Relaxed surfaces of RaSn2Se5 (Pbam)

Miller indices refer to the conventional cell with roughly a = 10.3 Å, b = 11.8 Å, c = 8.0 Å. A slab's termination, or an adsorbate's site, needn't be the most stable one. Unless it was free, the lattice is the bulk crystal's, which may come from another functional.

A (110) slab (8 Ra, 40 Se and 16 Sn atoms), relaxed in r2SCAN+rVV10:
64
Lattice="8.0259 0 0 0 15.5819 0 0 0 31.3778" pbc="T T F"
Se 3.566 6.924 7.802
Ra 0.468 6.14 8.839
Se 4.694 15.575 8.752
Se 6.199 11.878 9.248
Se 2.029 12.185 9.231
Sn 4.203 13.399 9.664
Se 0.111 2.904 9.994
Ra 7.875 14.937 9.953
Se 4.068 3.187 10.14
Sn 4.078 6.954 10.185
Se 0.234 9.284 10.749
Se 6.214 6.108 11.255
Se 4.123 9.282 11.448
Se 2.18 6.036 11.623
Sn 6.35 10.877 11.66
Sn 2.002 11.058 11.658
Sn 6.098 3.354 11.761
Sn 2.096 3.296 11.871
Se 4.148 12.927 12.294
Se 1.91 0.659 12.462
Se 6.144 0.729 12.551
Se 0.082 12.686 12.566
Se 0.016 4.088 13.488
Ra 0.124 7.611 13.574
Sn 4.014 15.215 13.705
Se 4.037 3.335 13.882
Se 2.14 10.244 14.242
Se 6.098 10.216 14.253
Ra 7.993 1.382 15.346
Sn 4.092 8.832 15.356
Se 5.692 6.737 15.465
Se 2.312 14.63 15.689
Se 5.714 14.571 15.688
Se 2.333 6.883 15.913
Sn 3.934 4.787 16.022
Ra 0.033 12.237 16.031
Se 1.928 3.403 17.125
Se 5.886 3.375 17.136
Se 3.989 10.284 17.496
Sn 4.012 13.986 17.673
Ra 7.901 6.009 17.804
Se 8.01 9.531 17.89
Se 7.944 0.933 18.812
Se 1.882 12.89 18.827
Se 6.116 12.96 18.916
Se 3.878 0.693 19.084
Sn 5.929 10.323 19.507
Sn 1.928 10.265 19.617
Sn 6.024 2.561 19.72
Sn 1.676 2.742 19.718
Se 5.846 7.583 19.755
Se 3.903 4.337 19.929
Se 1.812 7.512 20.123
Se 7.791 4.336 20.629
Sn 3.948 6.665 21.193
Se 3.958 10.432 21.238
Se 7.915 10.715 21.384
Ra 0.151 14.264 21.425
Sn 3.822 0.221 21.713
Se 5.997 1.434 22.146
Se 1.827 1.742 22.13
Ra 7.558 7.479 22.539
Se 3.332 13.626 22.626
Se 4.46 6.695 23.576

A (110) slab (8 Ra, 40 Se and 16 Sn atoms), relaxed in r2SCAN+rVV10 with the first 28 atoms held:
64
Lattice="8.0259 0 0 0 15.5819 0 0 0 30.7633" pbc="T T F"
Se 2.023 1.455 12.403
Se 6.003 1.455 12.403
Ra 0 8.186 13.257
Sn 4.013 0.038 13.465
Se 2.286 5.828 13.739
Se 5.739 5.828 13.739
Se 2.286 13.619 13.739
Se 5.739 13.619 13.739
Sn 4.013 11.619 14.013
Ra 0 3.47 14.221
Se 2.023 10.202 15.074
Se 6.003 10.202 15.074
Se 4.013 1.415 15.69
Sn 4.013 5.305 15.689
Se 0 0.678 15.909
Ra 0 12.845 16.017
Se 0 7.648 16.632
Se 2.023 4.073 16.961
Se 6.003 4.073 16.961
Se 4.013 7.338 17.335
Sn 1.963 1.442 17.603
Sn 6.063 1.442 17.603
Sn 1.963 9.233 17.603
Sn 6.063 9.233 17.603
Se 4.013 11.128 17.872
Se 2.023 14.393 18.246
Se 6.003 14.393 18.246
Se 0 10.818 18.575
Sn 4.013 12.628 7.398
Se 4.013 9.985 8.143
Se 0 9.764 8.183
Ra 0 6.499 8.435
Se 0 1.266 8.741
Se 4.013 1.24 8.789
Se 2.08 13.019 9.18
Se 5.946 13.019 9.18
Sn 1.941 10.532 9.876
Sn 6.085 10.532 9.876
Sn 2.024 2.463 10.042
Sn 6.002 2.463 10.042
Se 4.013 4.453 10.046
Se 2.03 7.734 10.566
Se 5.996 7.734 10.566
Se 0 4.219 10.785
Ra 0 14.412 11.293
Se 0 11.039 11.693
Sn 4.013 6.464 11.752
Se 4.013 10.361 11.783
Ra 0 5.59 19.133
Se 0 2.206 19.31
Se 4.013 1.479 19.444
Sn 4.013 13.079 19.705
Se 2.02 8.3 20.117
Se 6.006 8.3 20.117
Sn 4.013 6.614 20.25
Ra 0 14.956 20.987
Se 2.265 4.994 21.381
Se 5.761 4.994 21.381
Sn 4.013 3.059 21.46
Se 2.206 12.599 21.494
Se 5.82 12.599 21.494
Ra 0 10.366 21.823
Se 2.79 1.359 23.013
Se 5.236 1.359 23.013

A (201) slab (12 Ra, 60 Se and 24 Sn atoms), relaxed in r2SCAN+rVV10 with the first 36 atoms held:
96
Lattice="11.6914 0 0 0 19.0727 0 0 0 28.9574" pbc="T T F"
Se 3.447 0.168 12.328
Se 9.293 4.997 12.295
Se 2.399 9.704 12.328
Se 8.244 14.533 12.295
Se 6.393 2.151 12.984
Se 11.144 11.687 12.984
Se 5.846 8.803 13.244
Se 0 18.34 13.244
Sn 7.528 6.747 13.251
Sn 10.009 16.283 13.251
Sn 0 9.076 13.419
Sn 5.846 18.612 13.419
Ra 9.604 1.838 13.471
Se 1.244 6.565 13.535
Ra 7.933 11.374 13.471
Se 4.601 16.101 13.535
Se 9.293 8.346 14.444
Se 8.244 17.883 14.444
Se 3.447 3.573 14.513
Se 2.399 13.109 14.513
Se 7.09 5.354 15.422
Se 10.447 14.89 15.422
Ra 2.088 0.545 15.486
Sn 5.846 2.843 15.539
Ra 3.758 10.081 15.486
Sn 0 12.38 15.539
Se 0 3.116 15.714
Sn 1.682 5.172 15.706
Se 5.846 12.652 15.714
Sn 4.164 14.708 15.706
Se 5.299 0.232 15.974
Se 0.547 9.768 15.974
Se 8.244 2.215 16.629
Se 9.293 11.751 16.629
Se 3.447 6.922 16.663
Se 2.399 16.459 16.663
Se 9.235 7.839 7.502
Se 8.302 17.375 7.502
Se 5.972 2.032 8.468
Se 11.565 11.569 8.468
Se 11.628 4.305 8.804
Se 5.91 13.841 8.804
Sn 7.349 0.007 8.947
Sn 10.189 9.543 8.947
Ra 8.267 4.854 9.015
Ra 9.27 14.39 9.015
Se 1.315 0.044 9.173
Se 4.531 9.58 9.173
Sn 11.598 1.995 9.965
Sn 5.939 11.532 9.965
Se 2.503 6.277 10.138
Se 3.343 15.813 10.138
Se 9.086 1.68 10.174
Se 8.451 11.217 10.174
Ra 3.957 3.191 10.94
Ra 1.889 12.728 10.94
Se 10.618 8.076 11.084
Se 6.919 17.613 11.084
Se 5.976 5.978 11.207
Se 11.561 15.514 11.207
Sn 0.156 5.53 11.289
Sn 4.154 8.013 11.293
Sn 5.69 15.067 11.289
Sn 1.692 17.55 11.293
Se 0.812 2.988 12.157
Se 5.033 12.524 12.157
Se 6.658 8.931 16.801
Se 10.879 18.468 16.801
Sn 10 3.906 17.664
Sn 6.001 6.389 17.668
Sn 7.538 13.442 17.664
Sn 11.536 15.925 17.668
Se 0.13 5.941 17.75
Se 5.715 15.478 17.75
Se 4.772 3.843 17.873
Se 1.073 13.379 17.873
Ra 9.803 8.728 18.017
Ra 7.734 18.264 18.017
Se 2.605 0.702 18.783
Se 8.348 5.642 18.819
Se 3.241 10.239 18.783
Se 9.189 15.179 18.819
Sn 0.094 0.387 18.992
Sn 5.752 9.924 18.992
Se 10.377 2.339 19.785
Se 7.16 11.875 19.785
Ra 2.422 7.065 19.943
Ra 3.424 16.602 19.943
Sn 4.343 2.376 20.011
Sn 1.503 11.912 20.011
Se 5.782 7.614 20.154
Se 0.064 17.151 20.154
Se 5.72 0.35 20.489
Se 0.126 9.887 20.489
Se 3.389 4.08 21.455
Se 2.457 13.617 21.455

A (121) slab (12 Ra, 60 Se and 24 Sn atoms), relaxed in r2SCAN+rVV10 with the first 34 atoms held:
96
Lattice="13.0584 0 0 -3.1928 17.2342 0 0 0 28.6389" pbc="T T F"
Se 6.724 8.419 12.089
Se 6.298 12.514 12.255
Se 9.953 1.977 12.601
Se 9.527 6.072 12.767
Se 3.444 2.707 13.354
Se 0.535 6.245 13.352
Se 2.661 13.968 13.433
Ra 0.075 2.963 13.541
Sn 6.919 6.108 13.478
Sn 5.269 14.674 13.525
Se 10.361 9.477 13.632
Se -1.405 14.537 13.652
Sn -1.585 11.891 13.805
Se 7.676 16.05 13.949
Sn 2.477 7.882 14.13
Se 6.806 3.419 14.268
Se 3.811 10.17 14.42
Ra 0.945 16.738 14.461
Ra 7.181 10.336 14.69
Se 4.314 16.904 14.731
Se 4.512 6.421 14.883
Sn 8.841 1.957 15.021
Se 0.449 11.024 15.202
Sn 9.711 15.182 15.346
Se 0.958 0.362 15.519
Se 9.531 12.536 15.499
Ra 11.244 6.877 15.61
Sn 2.856 12.399 15.626
Sn 4.399 3.732 15.673
Se 5.464 13.106 15.718
Se 10.783 3.595 15.799
Se 7.874 7.133 15.797
Se 1.791 3.767 16.384
Se 1.365 7.863 16.55
Se 1.679 0.865 7.908
Se -0.13 11.905 7.928
Se 5.79 11.285 8.562
Se 2.257 14.657 8.724
Se 8.704 7.289 8.988
Se 10.619 1.039 9.07
Se 2.896 3.456 9.063
Se 2.787 5.823 9.091
Ra 5.48 7.881 9.204
Se 6.619 1.871 9.385
Sn 0.011 1.758 9.477
Sn -1.079 10.61 9.744
Se 8.543 14.775 9.678
Ra -1.037 14.968 9.709
Se -1.129 7.981 9.839
Sn 7.42 12.542 9.952
Sn 2.981 16.657 9.982
Ra 9.136 4.067 10.071
Se -0.502 4.181 10.348
Se 9.477 10.961 10.628
Ra 3.232 12.021 10.735
Sn 0.968 6.658 10.796
Sn 4.642 2.79 10.961
Se 5.201 15.646 10.974
Se 4.076 0.077 11.238
Se 5.978 5.08 11.152
Sn 9.23 8.257 11.295
Sn 7.629 16.938 11.359
Se 2.67 8.555 11.499
Se 0.371 0.267 11.582
Se -0.054 11.951 11.657
Se 1.907 14.623 16.861
Se 4.687 1.34 16.973
Se 8.074 15.375 17.381
Sn 2.18 1.499 17.739
Se 8.511 1.582 17.762
Se 10.962 9.476 17.84
Se 5.329 4.682 17.939
Sn 0.485 10.067 17.876
Se 7.541 9.664 17.996
Sn 6.852 6.815 18.167
Se 2.995 11.331 18.166
Sn 10.228 3.546 18.335
Ra 4.906 15.046 18.496
Se -1.476 16.051 18.529
Se 12.025 5.506 18.686
Sn 5.316 10.322 19.042
Ra 9.217 12.493 18.983
Ra 2.271 5.743 19.06
Sn 0.698 14.595 19.133
Se 12.262 2.052 19.344
Se -0.375 12.328 19.439
Sn 9.047 16.708 19.369
Se 8.489 5.363 19.604
Se 4.976 7.84 19.749
Ra 5.878 2.051 19.905
Sn 11.269 7.819 19.992
Se 2.599 2.424 20.074
Se 0.778 8.675 20.086
Se 6.004 12.36 20.282
Se 2.294 15.891 20.542
Se 7.965 15.266 21.015

A (010) slab (4 Ra, 20 Se and 8 Sn atoms), relaxed in r2SCAN+rVV10 with the first 13 atoms held:
32
Lattice="8.0259 0 0 0 10.3008 0 0 0 27.1738" pbc="T T F"
Se 2.023 1.257 11.603
Se 6.003 1.257 11.603
Se 2.023 6.408 12.651
Se 6.003 6.408 12.651
Ra 0 9.103 12.963
Sn 4.013 1.117 13.368
Se 4.013 3.696 13.806
Se 0 3.374 14.503
Se 2.286 0 15.05
Se 5.739 0 15.05
Sn 1.963 5.15 15.05
Sn 6.063 5.15 15.05
Se 0 6.927 15.597
Se 4.088 0.999 7.905
Se 0.128 1.719 8.378
Se 1.629 5.941 8.794
Sn 2.022 0.047 9.291
Sn 6.169 0.148 9.256
Se 3.348 4.429 9.434
Se 8.01 8.531 9.513
Se 4.057 8.449 9.69
Ra 0.143 4.022 11.008
Sn 3.982 6.297 11.06
Se 4.021 6.795 16.054
Sn 4.011 9.364 16.89
Ra 0.005 1.294 17.228
Se 6.009 4.146 17.535
Se 2.011 4.163 17.546
Sn 4.016 5.627 18.5
Se 2.068 9.253 18.555
Se 5.948 9.287 18.561
Ra 8.006 6.749 18.758
